Relaxed point defects in Pd27Ti25Sn26 (R3)

Each is one defect in a periodic cell, named by the atoms that it adds and removes. Nearby atoms may have rearranged, and its site needn't be the most stable one. Unless it was free, the lattice is the bulk crystal's, which may come from another functional.

One Sn vacancy (Pd27Sn25Ti25), relaxed in r2SCAN:
77
Lattice="-7.8694 4.5434 7.1279 -7.8694 -4.5434 -7.1279 0 -9.0868 7.1279" pbc="T T T"
Pd -7.824 -4.367 -4.402
Ti -8.443 -6.865 -3.616
Ti -5.429 -3.877 -3.56
Ti -9.708 -2.796 -3.568
Sn -4.988 -1.428 -1.856
Sn -6.642 -8.672 -1.783
Sn -7.859 -4.502 -1.768
Sn -12.059 -3.567 -1.824
Pd -13.824 -1.872 -0.966
Pd -2.624 -0.757 -1.008
Pd -8.471 -6.951 -0.916
Pd -5.439 -3.86 -0.885
Pd -9.691 -2.8 -0.884
Pd -7.225 -11.041 -0.771
Ti -9.09 -9.398 -0.038
Ti -6.028 -6.277 -0.004
Ti -10.294 -5.254 0.001
Ti -3.024 -3.14 -0.027
Ti -7.274 -2.089 0.016
Ti -11.508 -1.073 -0.025
Sn -13.982 -1.67 1.698
Sn -2.322 -0.642 1.664
Sn -4.257 -8.046 1.772
Sn -8.439 -7.009 1.757
Sn -12.727 -5.95 1.807
Sn -5.424 -3.823 1.784
Sn -9.685 -2.81 1.786
Sn -6.676 0.357 1.784
Pd -5.028 -10.519 2.578
Pd -8.958 -9.524 2.606
Pd -2.99 -3.09 2.643
Pd -4.227 1.029 2.635
Pd -6.036 -6.265 2.675
Pd -10.275 -5.278 2.658
Pd -14.516 -4.151 2.676
Pd -7.265 -2.096 2.676
Pd -11.517 -1.064 2.659
Ti -10.845 -7.75 3.53
Ti -12.095 -3.497 3.549
Ti -4.831 -1.398 3.545
Ti -6.659 -8.674 3.579
Ti -3.607 -5.573 3.564
Ti -7.86 -4.542 3.569
Ti -9.095 -0.344 3.567
Sn -9.069 -9.465 5.311
Sn -10.273 -5.25 5.324
Sn -3.009 -3.133 5.313
Sn -7.259 -2.098 5.347
Sn -11.485 -1.05 5.339
Sn -13.406 -8.415 5.422
Sn -1.748 -7.406 5.427
Sn -6.045 -6.265 5.353
Sn -8.479 2.152 5.361
Pd -6.69 -8.708 6.24
Pd -10.898 -7.709 6.192
Pd -3.609 -5.585 6.221
Pd -12.073 -3.492 6.227
Pd -9.072 -0.345 6.237
Pd -7.867 -4.538 6.258
Pd -4.837 -1.427 6.251
Pd -7.916 4.478 7.045
Ti -4.261 -8.042 7.094
Ti -8.496 -6.981 7.126
Ti -12.671 -5.931 7.078
Ti -6.658 0.342 7.123
Ti -5.438 -3.849 7.15
Ti -9.67 -2.794 7.151
Sn -10.957 -7.698 8.875
Sn -3.601 -5.607 8.898
Sn -7.871 -4.537 8.946
Sn -9.062 -0.349 8.928
Pd -8.527 -6.999 9.79
Pd -5.43 -3.858 9.841
Pd -9.699 -2.8 9.844
Ti -10.402 -5.278 10.638
Ti -6.063 -6.315 10.684
Ti -7.26 -2.079 10.804
